Relaxed point defects in TiSi2O6 (C2)

Each is one defect in a periodic cell, named by the atoms that it adds and removes. Nearby atoms may have rearranged, and its site needn't be the most stable one. Unless it was free, the lattice is the bulk crystal's, which may come from another functional.

Ti in place of one O atom (O47Si16Ti9, charge +1, atomic moments summing to 2.4 μB), loosely relaxed in r2SCAN:
72
Lattice="9.2713 0 -5.5276 9.3436 0 5.7375 -0.0361 -9.8225 -5.6325" pbc="T T T"
O 7.217 -9.441 -8.799
O 11.289 -9.475 -7.941
Ti 9.042 -5.324 -7.731
Si 6.816 -8.526 -7.522
Si 11.425 -6.238 -7.299
O 5.538 -9.094 -6.732
O 14.792 -8.947 -6.721
O 8.094 -8.38 -6.556
O 8.149 -3.783 -6.496
O 12.665 -6.076 -6.263
Ti 9.349 -7.326 -5.752
Ti 4.598 -5.233 -5.477
Ti 13.925 -5.06 -5.499
Ti 9.348 -2.675 -5.521
O 10.668 -8.336 -4.934
O 1.227 -8.547 -4.75
O 15.282 -6.089 -4.827
O 5.872 -6.251 -4.716
O 10.618 -3.65 -4.675
O 8.502 -6.349 -4.457
O 3.799 -9.045 -4.378
O 8.419 -1.687 -4.353
O 13.169 -8.907 -4.267
O 3.724 -4.269 -4.224
O 13.181 -4.098 -4.16
O 17.808 -6.485 -3.934
Si 2.444 -8.547 -3.666
Si 11.715 -8.45 -3.707
Si 7.119 -6.047 -3.684
Si 7.055 -1.144 -3.666
Si 16.246 -6.129 -3.569
Si 11.77 -3.604 -3.526
O 7.13 -4.508 -3.168
O 2.684 -7.05 -3.092
O 7.334 -9.511 -3.037
O 11.845 -6.994 -3.012
O 11.932 -2.084 -3.008
O 16.483 -4.648 -2.855
O 11.24 -9.509 -2.564
O 15.721 -7.071 -2.38
O 6.895 -7.002 -2.401
O 1.817 -4.676 -2.41
O 6.709 -2.043 -2.366
O 11.354 -4.532 -2.262
O 15.989 -2.105 -2.192
Si 6.82 -3.579 -1.88
Si 6.945 -8.508 -1.823
Si 11.507 -6.061 -1.746
Si 11.528 -1.152 -1.744
Si 16.098 -3.592 -1.629
O 5.405 -3.988 -1.202
O 0.81 -1.6 -1.231
O 10.153 -1.681 -1.07
O 10.123 -6.497 -1.013
O 14.789 -4.058 -0.859
O 3.378 -1.141 -0.907
O 8.013 -3.72 -0.78
O 12.72 -6.171 -0.67
O 8.064 -8.536 -0.631
O 12.717 -1.175 -0.646
Ti 9.276 -2.747 0.084
Ti 4.658 -0.287 0.056
Ti 13.989 -0.158 0.144
Ti 9.311 -7.539 0.205
O 10.461 -3.814 0.989
O 5.874 -1.267 0.99
O 15.204 -1.214 0.981
O 8.446 -1.756 1.346
Si 7.101 -1.181 2.042
Si 11.668 -3.715 2.071
O 11.851 -2.205 2.581
Si 11.515 -1.13 3.749

Ti in place of one O atom (O47Si16Ti9, charge +5, atomic moments summing to 0.9 μB), loosely relaxed in r2SCAN:
72
Lattice="9.2713 0 -5.5276 9.3436 0 5.7375 -0.0361 -9.8225 -5.6325" pbc="T T T"
O 7.324 -9.475 -8.818
O 6.6 -7.105 -7.976
O 11.491 -9.466 -7.947
Si 6.884 -8.646 -7.49
O 8.364 -3.928 -6.928
O 5.531 -9.215 -6.822
O 14.839 -9.255 -6.7
O 8.077 -8.65 -6.376
Ti 9.331 -2.699 -5.673
Ti 4.665 -5.067 -5.496
O 15.167 -6.315 -4.766
O 1.006 -8.776 -4.716
Ti 8.647 -8.615 -4.674
O 10.515 -3.561 -4.684
O 8.212 -1.724 -4.702
O 3.684 -8.811 -4.556
O 5.818 -6.084 -4.641
O 10.409 -8.736 -4.496
O 13.039 -8.876 -4.376
O 13.037 -4.269 -4.366
O 8.277 -6.928 -4.127
O 3.461 -4.621 -3.881
Si 2.312 -8.579 -3.754
Si 7.056 -1.17 -3.687
Si 11.751 -3.612 -3.614
Si 11.721 -8.485 -3.545
Si 16.145 -6.199 -3.528
Si 7.017 -6.123 -3.509
O 2.211 -6.97 -3.371
O 7.36 -9.288 -3.097
O 12.056 -2.106 -3.107
O 11.808 -6.957 -3.042
O 7.367 -4.624 -3.024
O 16.261 -4.605 -3.023
Si 2.889 -5.758 -2.629
O 6.988 -2.096 -2.361
O 6.424 -6.963 -2.256
O 1.719 -4.568 -2.319
O 11.331 -4.491 -2.311
O 16.279 -2.048 -2.256
O 11.538 -9.411 -2.22
Si 11.576 -5.995 -1.781
Si 7.013 -3.601 -1.815
Si 11.658 -1.183 -1.84
Si 2.322 -1.11 -1.849
Si 6.808 -8.436 -1.734
Si 16.163 -3.559 -1.739
O 3.746 -6.038 -1.354
O 0.874 -1.688 -1.391
O 10.201 -1.672 -1.236
O 5.619 -3.99 -1.087
O 10.342 -6.483 -0.826
O 12.911 -5.968 -0.8
O 8.043 -8.344 -0.688
O 14.972 -3.862 -0.732
O 3.4 -1.339 -0.683
O 8.147 -3.629 -0.617
O 12.698 -1.363 -0.612
Ti 4.726 -5.155 -0.066
Ti 9.263 -2.42 0.035
Ti 4.597 -0.218 0.078
Ti 9.343 -7.532 0.222
Ti 13.9 -0.274 0.219
O 8.393 -1.123 1.065
O 15 -1.264 1.245
O 5.733 -1.132 1.171
O 10.215 -3.54 1.35
O 8.517 -6.293 1.582
Si 7.056 -1.02 2.035
Si 11.61 -3.488 2.219
O 12.116 -2.052 2.586
Ti 9.154 -4.776 2.667

Ti in place of one O atom (O47Si16Ti9, charge -1, atomic moments summing to 0.8 μB), loosely relaxed in r2SCAN:
72
Lattice="9.2713 0 -5.5276 9.3436 0 5.7375 -0.0361 -9.8225 -5.6325" pbc="T T T"
O 7.199 -9.446 -8.748
O 11.451 -9.313 -7.926
Si 11.253 -5.876 -7.615
Si 6.752 -8.546 -7.461
O 5.409 -9.157 -6.813
O 10.017 -6.506 -6.72
O 14.986 -9.01 -6.557
O 12.579 -6.023 -6.582
O 7.999 -3.715 -6.46
O 7.95 -8.543 -6.371
Ti 9.23 -2.657 -5.654
Ti 13.779 -5.111 -5.606
Ti 9.29 -7.624 -5.541
Ti 4.744 -5.273 -5.387
O 10.534 -8.685 -4.722
O 1.397 -8.258 -4.69
O 6.061 -6.295 -4.654
Ti 2.313 -6.214 -4.694
O 14.841 -6.174 -4.579
O 10.387 -3.584 -4.631
O 8.357 -1.585 -4.472
O 3.833 -9.432 -4.387
O 12.974 -3.985 -4.428
O 13.118 -8.875 -4.301
O 8.634 -6.58 -4.209
O 17.418 -6.57 -4.236
O 3.563 -4.437 -4.114
Si 2.754 -8.405 -3.673
Si 11.702 -8.499 -3.617
Si 7.232 -6.116 -3.563
Si 11.655 -3.509 -3.632
Si 7.048 -1.148 -3.64
Si 16.058 -6.083 -3.512
O 7.226 -9.489 -3.156
O 11.693 -6.961 -3.096
O 7.324 -4.564 -3.099
O 11.853 -2 -3.087
O 16.215 -4.566 -2.974
O 11.375 -4.471 -2.356
O 6.801 -2.101 -2.354
O 11.457 -9.428 -2.314
O 6.898 -7.021 -2.261
O 15.777 -7.045 -2.237
O 15.958 -2.069 -2.216
O 1.779 -4.177 -2.091
Si 2.213 -1.161 -1.977
Si 7.058 -8.576 -1.822
Si 11.549 -5.983 -1.825
Si 6.957 -3.625 -1.827
Si 11.583 -1.036 -1.805
Si 16.023 -3.603 -1.676
O 0.802 -1.558 -1.294
O 5.57 -4.116 -1.167
O 10.228 -1.526 -1.059
O 8.352 -8.685 -0.865
O 14.696 -3.967 -0.862
O 3.422 -1.438 -0.939
O 10.31 -6.322 -0.824
O 12.807 -6.114 -0.816
O 12.819 -1.162 -0.756
O 8.158 -3.675 -0.749
Ti 4.706 -0.52 -0.02
Ti 9.388 -2.651 0.117
Ti 9.269 -7.508 0.228
Ti 14 -0.174 0.183
O 6.051 -1.412 0.824
O 10.528 -3.819 0.975
O 15.089 -1.25 1.139
O 8.575 -1.715 1.443
Si 7.141 -1.218 2.008
Si 11.608 -3.618 2.188
O 11.84 -2.023 2.399

Ti in place of one O atom (O47Si16Ti9, charge -3, atomic moments summing to 0.6 μB), loosely relaxed in r2SCAN:
72
Lattice="9.2713 0 -5.5276 9.3436 0 5.7375 -0.0361 -9.8225 -5.6325" pbc="T T T"
O 7.297 -9.563 -8.808
O 11.366 -9.34 -7.97
Si 6.879 -8.616 -7.551
Si 11.16 -5.711 -7.474
O 5.514 -9.116 -6.858
O 14.892 -9.075 -6.586
O 9.899 -6.336 -6.588
O 8.073 -8.617 -6.456
O 7.941 -3.759 -6.512
O 12.448 -5.866 -6.389
Ti 9.346 -2.809 -5.791
Ti 9.299 -7.626 -5.524
Ti 13.803 -5.072 -5.535
Ti 4.626 -5.207 -5.318
O 10.67 -8.575 -4.76
O 1.401 -8.064 -4.697
O 10.521 -3.693 -4.673
O 5.991 -6.254 -4.612
O 14.91 -6.22 -4.636
O 3.765 -9.348 -4.455
O 8.441 -1.792 -4.496
Ti 2.376 -6.053 -4.395
O 13.125 -3.922 -4.302
O 13.215 -8.965 -4.231
O 8.53 -6.735 -4.153
O 3.644 -4.263 -3.877
Si 7.161 -1.279 -3.699
Si 11.817 -8.429 -3.629
Si 2.726 -8.331 -3.624
Si 16.174 -6.099 -3.622
Si 11.713 -3.507 -3.62
Si 7.156 -6.174 -3.523
O 11.953 -6.883 -3.157
O 7.18 -9.524 -3.141
O 11.836 -1.98 -3.111
O 7.356 -4.646 -3.024
O 16.237 -4.593 -3.035
O 15.98 -7.116 -2.373
O 6.862 -2.16 -2.363
O 11.444 -9.305 -2.313
O 11.422 -4.44 -2.327
O 15.868 -2.115 -2.252
O 6.797 -7.08 -2.223
Si 11.504 -5.988 -1.864
O 1.639 -3.969 -1.916
Si 6.989 -8.632 -1.793
Si 6.967 -3.671 -1.787
Si 11.532 -1.047 -1.816
Si 15.969 -3.658 -1.72
O 10.041 -6.464 -1.357
O 5.533 -4.112 -1.186
O 0.81 -1.393 -1.217
O 10.219 -1.581 -1.055
O 14.613 -4.06 -0.977
O 3.461 -1.347 -1.036
O 8.242 -8.763 -0.793
O 12.774 -1.168 -0.766
O 12.551 -6.113 -0.656
O 8.095 -3.747 -0.648
Ti 4.706 -0.43 -0.056
Ti 9.328 -7.472 0.019
Ti 9.409 -2.731 0.162
Ti 14.014 -0.285 0.203
O 6.008 -1.38 0.808
O 10.599 -3.931 1.042
O 8.258 -6.468 1.122
O 15.179 -1.356 1.092
O 8.53 -1.753 1.474
Si 7.101 -1.251 2
Si 11.582 -3.566 2.312
O 11.708 -1.933 2.389
Si 11.517 -1.049 3.758

Si in place of one O atom (O47Si17Ti8, charge +2), loosely relaxed in r2SCAN:
72
Lattice="9.2713 0 -5.5276 9.3436 0 5.7375 -0.0361 -9.8225 -5.6325" pbc="T T T"
O 7.069 -9.455 -8.676
O 6.596 -7.013 -7.916
O 11.263 -9.2 -7.774
Si 6.477 -8.556 -7.47
Si 11.693 -6.156 -7.438
O 4.99 -9.027 -7.015
O 14.831 -9.053 -6.66
Si 10.35 -7.994 -6.573
O 12.807 -6.083 -6.281
O 7.985 -3.611 -6.268
O 7.301 -8.831 -6.089
Ti 4.645 -5.062 -5.637
Ti 9.271 -2.568 -5.546
Ti 14.028 -5.026 -5.44
O 10.753 -8.54 -4.969
Ti 8.628 -8.67 -4.932
O 1.286 -8.517 -4.762
O 5.964 -5.987 -4.791
O 10.573 -3.525 -4.725
O 15.182 -6.07 -4.533
O 3.653 -4.168 -4.415
O 13.165 -3.883 -4.319
O 8.526 -1.443 -4.336
O 3.839 -9.176 -4.234
O 13.255 -8.906 -4.232
O 8.359 -7.019 -4.236
Si 11.826 -8.456 -3.657
Si 2.517 -8.446 -3.74
Si 7.097 -6.119 -3.649
Si 11.764 -3.458 -3.63
Si 7.105 -1.141 -3.634
Si 16.375 -6.077 -3.436
O 2.879 -6.951 -3.265
O 7.195 -9.344 -3.19
O 11.783 -6.949 -3.117
O 7.524 -4.658 -3.079
O 11.862 -1.908 -3.076
O 16.624 -4.575 -2.894
O 11.247 -9.487 -2.555
O 6.539 -6.955 -2.37
O 1.947 -4.683 -2.403
O 11.428 -4.434 -2.372
O 6.831 -2.169 -2.423
O 16.194 -2.067 -2.368
Si 7.025 -3.673 -1.879
Si 6.862 -8.439 -1.839
Si 11.562 -5.962 -1.836
Si 11.534 -1.059 -1.758
Si 16.213 -3.558 -1.705
O 5.629 -4.152 -1.225
O 14.765 -3.917 -1.079
O 10.128 -1.49 -1.105
O 10.218 -6.394 -1.029
O 8.151 -8.466 -0.864
O 12.836 -6.098 -0.84
O 8.14 -3.62 -0.683
O 3.162 -1.158 -0.729
O 12.706 -1.106 -0.669
Ti 4.555 -0.297 -0.004
Ti 9.356 -7.506 0.104
Ti 9.306 -2.536 0.118
Ti 14.042 -0.231 0.21
O 5.879 -1.262 0.836
O 15.247 -1.287 1.015
O 10.414 -3.54 1.092
O 8.513 -1.113 1.11
O 8.471 -6.611 1.395
Si 7.06 -1.076 1.917
Si 11.686 -3.663 2.109
O 11.979 -2.175 2.667
Si 11.443 -1.132 3.777
O 10.002 -1.574 4.349

Si in place of one O atom (O47Si17Ti8, charge +4), loosely relaxed in r2SCAN:
72
Lattice="9.2713 0 -5.5276 9.3436 0 5.7375 -0.0361 -9.8225 -5.6325" pbc="T T T"
O 7.266 -9.39 -8.742
O 11.82 -9.585 -7.488
Si 6.782 -8.498 -7.493
O 14.347 -8.944 -7.234
Si 11.718 -6.195 -7.236
O 5.379 -9.004 -6.864
O 10.278 -6.767 -6.82
O 7.925 -8.508 -6.351
O 7.931 -3.674 -6.32
O 12.724 -6.067 -5.959
Ti 4.558 -5.23 -5.687
Ti 9.276 -7.627 -5.569
Ti 9.273 -2.723 -5.512
Ti 14.001 -4.982 -5.393
O 15.6 -6.035 -4.938
O 5.826 -6.226 -4.83
O 10.347 -8.752 -4.655
O 10.632 -3.67 -4.743
O 3.772 -4.16 -4.47
O 12.963 -8.992 -4.395
O 8.492 -6.432 -4.418
O 8.496 -1.618 -4.314
O 4.028 -9.212 -4.223
O 13.215 -4.078 -4.073
Si 7.071 -5.965 -3.85
Si 11.565 -8.629 -3.6
Si 11.726 -3.62 -3.562
Si 7.141 -1.071 -3.649
Si 16.455 -5.972 -3.502
O 7.232 -9.506 -3.195
O 7.125 -4.473 -3.249
O 11.55 -7.114 -2.997
O 16.572 -4.466 -3.014
O 11.901 -2.136 -2.94
Si 3.653 -8.72 -2.762
O 3.265 -7.171 -2.729
O 15.978 -6.976 -2.374
O 6.812 -6.902 -2.444
O 2.237 -4.739 -2.378
O 6.745 -2.023 -2.378
O 11.383 -9.598 -2.343
O 11.21 -4.582 -2.347
O 15.911 -2.064 -2.268
Si 6.662 -8.525 -2.081
Si 6.814 -3.565 -1.944
Si 2.173 -1.293 -1.928
Si 11.334 -6.082 -1.805
Si 16.121 -3.573 -1.703
Si 11.686 -1.364 -1.554
O 14.723 -4.187 -1.153
O 5.433 -4.029 -1.223
O 0.775 -1.706 -1.239
O 10.276 -1.824 -0.877
O 3.419 -1.381 -0.881
O 9.903 -6.308 -0.843
O 8.035 -3.925 -0.847
O 7.551 -8.344 -0.697
O 12.472 -6.17 -0.656
Ti 7.951 -6.589 -0.602
O 12.89 -1.619 -0.466
Ti 4.664 -0.34 -0.047
Ti 9.271 -2.899 0.126
Ti 13.896 -0.269 0.148
O 5.973 -1.32 0.748
Si 10.371 -6.094 0.933
O 10.455 -4.219 1.028
O 15.283 -1.024 0.956
O 8.609 -6.365 1.21
O 8.46 -1.863 1.316
Si 7.074 -1.244 1.929
Si 11.782 -3.792 2.079
O 11.712 -2.252 2.486

Si in place of one O atom (O47Si17Ti8, charge +6), loosely relaxed in r2SCAN:
72
Lattice="9.2713 0 -5.5276 9.3436 0 5.7375 -0.0361 -9.8225 -5.6325" pbc="T T T"
O 7.27 -9.461 -8.825
O 6.975 -7.037 -8.089
O 11.702 -9.513 -7.658
Si 6.932 -8.594 -7.518
Si 11.727 -6.182 -7.269
O 14.21 -8.883 -7.237
O 5.498 -8.968 -6.858
O 10.299 -6.728 -6.799
O 8.093 -8.717 -6.396
O 7.855 -3.743 -6.232
O 12.812 -6.087 -6.045
Ti 9.31 -7.672 -5.597
Ti 4.484 -5.251 -5.628
Ti 14.082 -5.06 -5.356
Ti 9.267 -2.861 -5.439
O 15.843 -6.118 -4.883
O 5.738 -6.068 -4.653
O 10.414 -8.673 -4.6
O 10.6 -3.843 -4.622
O 8.411 -6.523 -4.463
O 3.758 -4.043 -4.548
O 4.106 -9.159 -4.281
O 8.482 -1.746 -4.271
O 12.995 -9.068 -4.245
O 13.268 -4.044 -4.156
Si 7.1 -5.948 -3.79
Si 7.095 -1.13 -3.74
Si 11.794 -3.614 -3.574
Si 11.589 -8.681 -3.504
Si 16.769 -6.008 -3.449
O 7.086 -9.562 -3.189
O 7.337 -4.552 -3.045
O 16.704 -4.498 -2.984
O 11.872 -2.115 -3.002
Si 3.584 -8.676 -2.865
O 3.168 -7.121 -2.879
O 11.693 -7.17 -2.832
O 2.231 -4.743 -2.456
O 6.527 -2.061 -2.518
O 6.812 -6.967 -2.396
O 11.238 -9.608 -2.253
O 15.818 -2.181 -2.27
O 11.538 -4.575 -2.248
Si 6.524 -8.607 -2.089
Si 6.834 -3.5 -1.905
Si 2.149 -1.302 -1.865
Si 11.222 -6.066 -1.842
Si 16.116 -3.661 -1.676
Si 11.634 -1.27 -1.661
O 14.712 -4.398 -1.172
O 5.525 -4.148 -1.181
O 9.645 -6.064 -1.117
O 0.827 -1.859 -1.138
O 10.232 -1.628 -0.927
O 3.467 -1.347 -0.914
O 8.033 -3.541 -0.764
O 7.422 -8.464 -0.677
Ti 7.788 -6.746 -0.657
O 12.83 -1.523 -0.561
O 11.766 -6.126 -0.176
Ti 4.736 -0.336 -0.087
Ti 9.263 -2.616 0.168
Ti 13.858 -0.257 0.154
Si 10.258 -5.676 0.438
O 5.978 -1.407 0.712
O 15.312 -1.044 0.794
O 10.466 -4.132 0.968
O 8.955 -6.344 1.2
O 8.495 -1.726 1.475
Si 6.994 -1.309 1.964
Si 11.807 -3.718 2.091
O 11.676 -2.194 2.48

Si in place of one O atom (O47Si17Ti8, charge -2), loosely relaxed in r2SCAN:
72
Lattice="9.2713 0 -5.5276 9.3436 0 5.7375 -0.0361 -9.8225 -5.6325" pbc="T T T"
O 7.213 -9.482 -8.716
O 11.313 -9.43 -7.918
Si 6.847 -8.526 -7.456
Si 11.446 -5.807 -7.492
O 5.522 -9.063 -6.709
O 10.112 -6.329 -6.664
O 14.906 -9.031 -6.579
O 8.098 -3.684 -6.451
O 8.101 -8.513 -6.431
O 12.67 -6.043 -6.387
Ti 9.325 -7.499 -5.556
Ti 9.291 -2.632 -5.61
Ti 13.884 -5.115 -5.456
Ti 4.455 -5.231 -5.36
O 1.108 -9.124 -4.863
O 10.517 -8.607 -4.729
O 10.507 -3.64 -4.736
O 15.089 -6.168 -4.615
O 5.855 -6.15 -4.62
O 3.752 -9.487 -4.389
O 13.105 -8.97 -4.319
O 8.451 -6.537 -4.302
O 3.882 -3.818 -4.286
O 8.405 -1.685 -4.345
O 13.062 -4.043 -4.233
Si 2.474 -6.54 -4.076
Si 2.367 -8.743 -3.863
Si 11.722 -8.46 -3.655
Si 7.078 -6.08 -3.577
Si 11.652 -3.584 -3.593
Si 7.069 -1.178 -3.603
Si 16.305 -6.099 -3.535
O 11.851 -6.899 -3.265
O 7.255 -9.511 -3.046
O 7.273 -4.562 -3.034
O 16.41 -4.579 -2.968
O 11.782 -2.076 -3.04
O 11.219 -4.53 -2.357
O 11.43 -9.303 -2.297
O 6.778 -7.034 -2.308
O 15.924 -7.038 -2.269
O 6.767 -2.092 -2.296
O 2.111 -4.147 -2.2
O 15.941 -2.129 -2.185
Si 11.579 -6.05 -1.895
Si 6.916 -3.619 -1.77
Si 11.512 -1.122 -1.758
Si 7.022 -8.538 -1.75
Si 16.099 -3.667 -1.65
O 0.831 -1.512 -1.255
O 10.296 -6.663 -1.142
O 12.942 -6.049 -1.056
O 5.524 -4.06 -1.09
O 10.162 -1.591 -0.996
O 3.478 -1.332 -1.002
O 14.823 -4.12 -0.821
O 8.24 -8.562 -0.719
O 8.113 -3.686 -0.679
O 12.772 -1.223 -0.742
Ti 4.736 -0.462 -0.009
Ti 9.358 -2.691 0.195
Ti 13.999 -0.249 0.167
Ti 9.568 -7.59 0.272
O 6.036 -1.369 0.892
O 10.601 -3.705 1.003
O 15.165 -1.261 1.109
O 8.397 -6.595 1.316
O 8.552 -1.713 1.486
Si 11.794 -3.448 2.095
Si 7.128 -1.219 2.083
O 11.775 -1.845 2.385
Si 11.548 -1.041 3.773

Si in place of one O atom (O47Si17Ti8, charge +3, atomic moments summing to 0.9 μB), loosely relaxed in r2SCAN:
72
Lattice="9.2713 0 -5.5276 9.3436 0 5.7375 -0.0361 -9.8225 -5.6325" pbc="T T T"
O 7.258 -9.392 -8.725
O 11.747 -9.567 -7.549
Si 6.794 -8.487 -7.477
O 14.3 -8.995 -7.281
Si 11.737 -6.188 -7.238
O 5.393 -9.006 -6.851
O 10.294 -6.774 -6.833
O 7.943 -8.521 -6.34
O 7.928 -3.633 -6.299
O 12.719 -6.08 -5.94
Ti 4.568 -5.211 -5.704
Ti 9.293 -7.622 -5.573
Ti 9.281 -2.698 -5.5
Ti 14.006 -4.992 -5.376
O 5.87 -6.202 -4.903
O 15.543 -6.023 -4.851
O 10.367 -8.751 -4.667
O 10.618 -3.66 -4.717
O 3.754 -4.175 -4.472
O 12.983 -8.956 -4.407
O 8.51 -6.421 -4.434
O 3.995 -9.211 -4.252
O 8.505 -1.592 -4.301
O 13.208 -4.065 -4.074
Si 7.074 -5.991 -3.862
Si 11.58 -8.61 -3.607
Si 7.137 -1.071 -3.64
Si 16.472 -5.958 -3.475
Si 11.726 -3.623 -3.543
O 7.196 -9.51 -3.265
O 7.129 -4.509 -3.225
O 11.531 -7.105 -3.002
O 16.576 -4.451 -2.973
O 11.904 -2.134 -2.933
Si 3.623 -8.723 -2.786
O 3.302 -7.163 -2.717
O 6.746 -6.964 -2.535
O 11.409 -9.6 -2.363
O 6.74 -2.044 -2.39
O 16.004 -6.962 -2.33
O 2.269 -4.716 -2.342
O 11.226 -4.584 -2.33
O 15.917 -2.037 -2.265
Si 6.621 -8.557 -2.125
Si 6.819 -3.583 -1.932
Si 2.186 -1.294 -1.943
Si 11.35 -6.089 -1.775
Si 16.12 -3.542 -1.688
Si 11.664 -1.339 -1.562
O 5.436 -4.038 -1.212
O 0.794 -1.69 -1.23
O 14.711 -4.111 -1.14
O 10.275 -1.816 -0.875
O 3.429 -1.383 -0.892
O 9.995 -6.326 -0.79
O 12.601 -6.201 -0.751
O 8.039 -3.899 -0.838
O 7.434 -8.432 -0.725
Ti 7.888 -6.641 -0.597
O 12.888 -1.546 -0.484
Ti 4.666 -0.347 -0.051
Ti 9.288 -2.916 0.139
Ti 13.929 -0.234 0.141
O 5.953 -1.36 0.737
Si 10.344 -6.205 0.971
O 15.28 -1.036 0.969
O 10.439 -4.181 1.061
O 8.615 -6.336 1.262
O 8.458 -1.865 1.315
Si 7.068 -1.255 1.906
Si 11.764 -3.805 2.078
O 11.723 -2.256 2.485

Si in place of one O atom (O47Si17Ti8, charge +1, atomic moments summing to 0.9 μB), loosely relaxed in r2SCAN:
72
Lattice="9.2713 0 -5.5276 9.3436 0 5.7375 -0.0361 -9.8225 -5.6325" pbc="T T T"
O 7.095 -9.415 -8.685
O 11.322 -9.277 -7.835
Si 6.442 -8.53 -7.49
Si 11.646 -6.212 -7.424
O 4.93 -9.038 -7.149
O 14.854 -9.048 -6.665
Si 10.243 -7.988 -6.539
O 12.815 -6.118 -6.313
O 7.997 -3.591 -6.287
O 7.152 -8.785 -6.065
Ti 4.657 -5.053 -5.593
Ti 14.026 -5.054 -5.489
Ti 9.275 -2.568 -5.523
O 10.766 -8.492 -4.963
Ti 8.546 -8.682 -4.92
O 1.27 -8.548 -4.774
O 5.972 -5.95 -4.753
O 10.578 -3.532 -4.708
O 15.232 -6.061 -4.604
O 3.642 -4.18 -4.373
O 3.854 -9.112 -4.332
O 13.257 -8.916 -4.256
O 13.168 -3.947 -4.336
O 8.53 -1.456 -4.304
O 8.425 -6.89 -4.19
Si 2.512 -8.477 -3.751
Si 11.824 -8.454 -3.681
Si 7.151 -6.087 -3.634
Si 11.788 -3.49 -3.631
Si 7.112 -1.112 -3.611
Si 16.376 -6.059 -3.458
O 2.833 -6.972 -3.274
O 7.212 -9.347 -3.186
O 11.845 -6.964 -3.086
O 7.494 -4.592 -3.066
O 11.943 -1.947 -3.09
O 16.592 -4.557 -2.9
O 11.269 -9.498 -2.568
O 6.54 -6.926 -2.359
O 1.915 -4.72 -2.38
O 11.456 -4.456 -2.365
O 6.833 -2.108 -2.373
O 16.154 -2.051 -2.352
O 15.891 -6.99 -2.22
Si 6.874 -8.414 -1.853
Si 6.993 -3.632 -1.862
Si 11.601 -5.979 -1.818
Si 11.576 -1.092 -1.78
Si 16.199 -3.545 -1.699
O 5.573 -4.1 -1.253
O 10.19 -1.6 -1.14
O 10.254 -6.4 -1.007
O 14.766 -3.901 -1.044
O 8.159 -8.441 -0.866
O 12.865 -6.1 -0.81
O 8.093 -3.631 -0.653
O 3.193 -1.161 -0.736
O 12.743 -1.136 -0.677
Ti 4.591 -0.259 -0.062
Ti 9.365 -7.501 0.115
Ti 9.313 -2.57 0.11
Ti 14.056 -0.231 0.196
O 5.857 -1.248 0.847
O 15.26 -1.276 1.034
O 10.399 -3.59 1.104
O 8.494 -1.212 1.118
O 8.495 -6.589 1.414
Si 7.053 -1.082 1.914
Si 11.656 -3.7 2.138
O 11.933 -2.209 2.695
Si 11.451 -1.127 3.79
O 10.016 -1.537 4.407

Si in place of one O atom (O47Si17Ti8, charge +5, atomic moments summing to 0.9 μB), loosely relaxed in r2SCAN:
72
Lattice="9.2713 0 -5.5276 9.3436 0 5.7375 -0.0361 -9.8225 -5.6325" pbc="T T T"
O 7.224 -9.438 -8.853
O 7.029 -7.014 -8.038
O 11.582 -9.525 -7.78
Si 6.963 -8.579 -7.517
O 14.086 -8.899 -7.339
Si 11.74 -6.175 -7.269
O 5.538 -8.957 -6.837
O 10.303 -6.675 -6.766
O 8.152 -8.752 -6.43
O 7.88 -3.675 -6.207
O 12.866 -6.143 -6.087
Ti 9.307 -7.65 -5.596
Ti 4.491 -5.217 -5.618
Ti 14.148 -5.122 -5.366
Ti 9.293 -2.823 -5.403
O 15.817 -6.099 -4.793
O 10.458 -8.614 -4.61
O 5.709 -6.064 -4.643
O 10.633 -3.809 -4.594
O 8.362 -6.534 -4.485
O 3.765 -3.999 -4.542
O 4.012 -9.148 -4.364
O 13.044 -9.018 -4.243
O 13.302 -4.111 -4.168
O 8.492 -1.711 -4.241
Si 7.066 -5.994 -3.737
Si 7.082 -1.136 -3.715
Si 11.858 -3.635 -3.566
Si 11.629 -8.639 -3.511
Si 16.775 -5.984 -3.431
O 6.97 -9.543 -3.293
O 7.304 -4.55 -3.075
O 11.972 -2.138 -2.984
Si 3.492 -8.68 -2.937
O 3.076 -7.122 -2.935
O 16.78 -4.479 -2.933
O 11.73 -7.153 -2.796
O 6.573 -2.055 -2.464
O 6.76 -7.01 -2.416
O 2.269 -4.716 -2.429
O 11.247 -9.593 -2.286
O 15.83 -2.165 -2.28
O 11.593 -4.573 -2.23
Si 6.418 -8.612 -2.15
Si 6.844 -3.527 -1.898
Si 2.143 -1.284 -1.888
Si 11.242 -6.051 -1.801
Si 16.149 -3.633 -1.662
Si 11.64 -1.256 -1.685
O 14.749 -4.37 -1.155
O 5.522 -4.134 -1.173
O 9.693 -6.054 -1.09
O 0.84 -1.81 -1.108
O 3.482 -1.339 -0.973
O 10.263 -1.687 -0.948
O 8.051 -3.545 -0.764
O 7.173 -8.699 -0.698
O 12.833 -1.388 -0.563
Ti 7.849 -7.021 -0.519
O 11.806 -6.109 -0.139
Ti 4.733 -0.338 -0.113
Ti 13.933 -0.189 0.149
Ti 9.267 -2.63 0.169
Si 10.264 -5.689 0.458
O 5.922 -1.456 0.697
O 15.266 -1.134 0.855
O 10.471 -4.136 0.987
O 8.998 -6.357 1.271
O 8.465 -1.696 1.431
Si 6.958 -1.303 1.929
Si 11.804 -3.712 2.093
O 11.63 -2.187 2.467
